Relaxed crystal structures

ZnTiN2 (P63/mmc), relaxed in r2SCAN:
{"group": "P6_3/mmc", "cell": {"a": 2.966, "c": 10.343}, "sites": [["Zn", "2a", 0, 0, 0], ["Ti", "2c", "1/3", "2/3", 0.25], ["N", "4f", "1/3", "2/3", 0.6326]]}
